Relaxed structures: Fm-3m YP(100) on F-43m BeSe(110)

6 cells of YP(100) on 5 of BeSe(110), with [01-3] along [1-11]; the film is strained by +1.7% and −4.2% in the plane and +0.4% along its normal. The learned potential PET-MAD placed the film on the substrate, for up to three pairs of terminations. DFT then relaxed up to 6 Å on each side of the interface, with the rest of the substrate held and the rest of the film rigid, and the same atoms of each slab alone.

The interface (50 Be, 30 P, 50 Se and 30 Y atoms), relaxed in r2SCAN+rVV10:
160
Lattice="-7.291 5.1555 0 -3.6455 -10.311 0 0 0 44.8" pbc="T T F"
Se -3.643 -9.103 6.937
Se -7.289 -3.948 6.937
Se -3.643 -3.948 6.937
Se -7.289 1.208 6.937
Se -3.643 1.208 6.937
Be -5.466 -8.102 7.485
Be -9.112 -2.946 7.485
Be -5.466 -2.946 7.485
Be -1.821 -2.946 7.485
Be -5.466 2.209 7.485
Be -3.643 -10.3 8.815
Be -7.288 -5.144 8.815
Be -3.643 -5.144 8.815
Be -7.288 0.011 8.815
Be -3.643 0.011 8.815
Se -9.112 -6.44 8.877
Se -5.467 -6.44 8.877
Se -9.112 -1.284 8.877
Se -5.467 -1.284 8.877
Se -1.821 -1.284 8.877
Se -3.645 -9.031 10.684
Be -5.467 -7.738 10.706
Se -7.29 -3.875 10.684
Se -3.645 -3.875 10.684
Be -9.112 -2.582 10.706
Be -5.467 -2.582 10.706
Be -1.821 -2.582 10.706
Se -7.29 1.28 10.684
Se -3.645 1.28 10.684
Be -5.467 2.573 10.706
Se -5.468 -6.444 12.506
Be -7.291 -5.155 12.506
Be -3.646 -5.156 12.506
Se -9.114 -1.289 12.506
Se -5.468 -1.289 12.506
Se -1.823 -1.289 12.506
Be -7.291 0 12.506
Be -3.646 0 12.506
Be 0 0 12.506
Se -5.468 3.867 12.506
Se -3.646 -9.022 14.328
Be -5.468 -7.733 14.328
Se -7.291 -3.867 14.328
Se -3.646 -3.867 14.328
Be -9.114 -2.578 14.328
Be -5.468 -2.578 14.328
Be -1.823 -2.578 14.328
Se -7.291 1.289 14.328
Se -3.646 1.289 14.328
Be -5.468 2.578 14.328
Se -5.468 -6.444 16.151
Be -7.291 -5.155 16.151
Be -3.646 -5.156 16.151
Se -9.114 -1.289 16.151
Se -5.468 -1.289 16.151
Se -1.823 -1.289 16.151
Be -7.291 0 16.151
Be -3.646 0 16.151
Be 0 0 16.151
Se -5.468 3.867 16.151
Se -3.646 -9.022 17.974
Be -5.468 -7.733 17.974
Se -7.291 -3.867 17.974
Se -3.646 -3.867 17.974
Be -9.114 -2.578 17.974
Be -5.468 -2.578 17.974
Be -1.823 -2.578 17.974
Se -7.291 1.289 17.974
Se -3.646 1.289 17.974
Be -5.468 2.578 17.974
Se -5.477 -6.453 19.797
Be -7.298 -5.166 19.755
Be -3.649 -5.154 19.773
Se -9.112 -1.278 19.786
Se -5.461 -1.281 19.794
Se -1.82 -1.307 19.821
Be -7.285 0.006 19.787
Se -5.465 3.847 19.769
Be -7.29 5.132 19.757
Be -3.637 0.013 19.856
Se -3.653 -8.987 21.543
Be -5.538 -7.786 21.619
Se -7.288 -3.818 21.562
Se -3.633 -3.837 21.611
Be -9.144 -2.567 21.604
Be -5.445 -2.555 21.624
Be -5.407 2.55 21.595
Be -1.788 -2.552 21.704
Se -3.657 1.217 21.749
Se -7.276 1.279 21.654
Be -7.275 -5.474 22.908
Be -3.691 -5.488 22.971
Be -7.236 4.904 22.976
Be -7.305 -0.373 23.074
Se -5.432 3.829 23.389
Se -5.505 -6.543 23.459
Se -9.177 -1.363 23.507
Se -5.471 -1.423 23.513
Se -1.736 -1.254 23.535
Be -3.668 -0.094 23.838
P -3.855 0.375 26.061
P -3.844 -8.318 26.495
Y -6.548 -7.37 26.469
P -5.691 -4.795 26.507
P -2.056 -3.17 26.537
Y -4.811 -2.251 26.477
Y -1.111 -0.585 26.509
Y -2.915 -5.73 26.595
P -7.494 -1.374 26.616
Y -6.621 1.211 26.642
Y -8.424 -3.969 26.659
P -5.686 3.768 26.654
Y -3.872 -8.283 29.346
P -6.585 -7.423 29.324
P -4.756 -2.237 29.338
P -2.958 -5.707 29.386
Y -5.671 -4.832 29.353
P -8.409 -3.973 29.405
Y -2.055 -3.119 29.357
Y -7.493 -1.396 29.387
P -1.157 -0.544 29.353
Y -3.84 0.32 29.367
P -6.565 1.176 29.386
Y -5.674 3.758 29.4
P -3.857 -8.273 32.212
Y -6.591 -7.414 32.212
Y -2.945 -5.695 32.212
P -5.679 -4.836 32.212
Y -8.414 -3.977 32.212
P -2.034 -3.118 32.212
Y -4.768 -2.258 32.212
P -7.502 -1.399 32.212
Y -1.123 -0.54 32.212
P -3.857 0.319 32.212
Y -6.591 1.179 32.212
P -5.68 3.756 32.212
P -6.592 -7.413 35.036
P -2.947 -5.695 35.036
P -8.415 -3.976 35.036
P -4.77 -2.258 35.036
P -1.124 -0.539 35.036
P -6.592 1.179 35.036
Y -3.857 -8.274 35.062
Y -5.679 -4.837 35.062
Y -2.034 -3.119 35.062
Y -7.502 -1.4 35.062
Y -3.857 0.318 35.062
Y -5.679 3.755 35.062
Y -6.591 -7.414 37.798
Y -2.945 -5.696 37.798
Y -8.414 -3.977 37.798
Y -4.768 -2.259 37.798
Y -1.123 -0.54 37.798
Y -6.591 1.179 37.798
P -3.855 -8.273 37.923
P -5.678 -4.836 37.923
P -2.032 -3.118 37.923
P -7.501 -1.399 37.923
P -3.855 0.319 37.923
P -5.678 3.756 37.923

The strained slab of Fm-3m YP(100) alone (30 P and 30 Y atoms), relaxed in r2SCAN+rVV10:
60
Lattice="-7.291 5.1555 0 -3.6455 -10.311 0 0 0 25.6" pbc="T T F"
P -3.848 -8.281 7.089
P -5.67 -4.843 7.089
P -2.025 -3.124 7.089
P -7.493 -1.407 7.09
P -3.847 0.312 7.089
P -5.67 3.75 7.089
Y -6.582 -7.421 7.215
Y -2.938 -5.703 7.215
Y -8.405 -3.984 7.215
Y -4.759 -2.265 7.214
Y -1.114 -0.547 7.214
Y -6.583 1.172 7.215
Y -3.85 -8.281 9.949
Y -5.672 -4.844 9.949
Y -2.026 -3.126 9.949
Y -7.495 -1.407 9.948
Y -3.849 0.311 9.949
Y -5.672 3.749 9.948
P -6.584 -7.42 9.975
P -2.939 -5.702 9.975
P -8.407 -3.983 9.975
P -4.761 -2.265 9.975
P -1.116 -0.547 9.975
P -6.584 1.172 9.975
P -3.848 -8.28 12.801
Y -6.582 -7.421 12.801
Y -2.937 -5.702 12.801
P -5.671 -4.843 12.801
Y -8.405 -3.984 12.801
P -2.025 -3.125 12.801
Y -4.759 -2.265 12.801
P -7.493 -1.406 12.801
Y -1.114 -0.547 12.801
P -3.848 0.312 12.801
Y -6.582 1.172 12.801
P -5.671 3.749 12.801
P -6.583 -7.42 15.625
P -2.938 -5.702 15.625
P -8.406 -3.983 15.625
P -4.761 -2.265 15.625
P -1.115 -0.546 15.625
P -6.583 1.172 15.625
Y -3.848 -8.281 15.651
Y -5.67 -4.844 15.651
Y -2.025 -3.126 15.651
Y -7.493 -1.407 15.651
Y -3.848 0.311 15.651
Y -5.67 3.748 15.651
Y -6.582 -7.421 18.386
Y -2.937 -5.702 18.386
Y -8.405 -3.984 18.386
Y -4.759 -2.265 18.386
Y -1.114 -0.547 18.386
Y -6.582 1.172 18.386
P -3.846 -8.28 18.511
P -5.669 -4.843 18.511
P -2.023 -3.125 18.511
P -7.492 -1.406 18.511
P -3.846 0.312 18.511
P -5.669 3.749 18.511
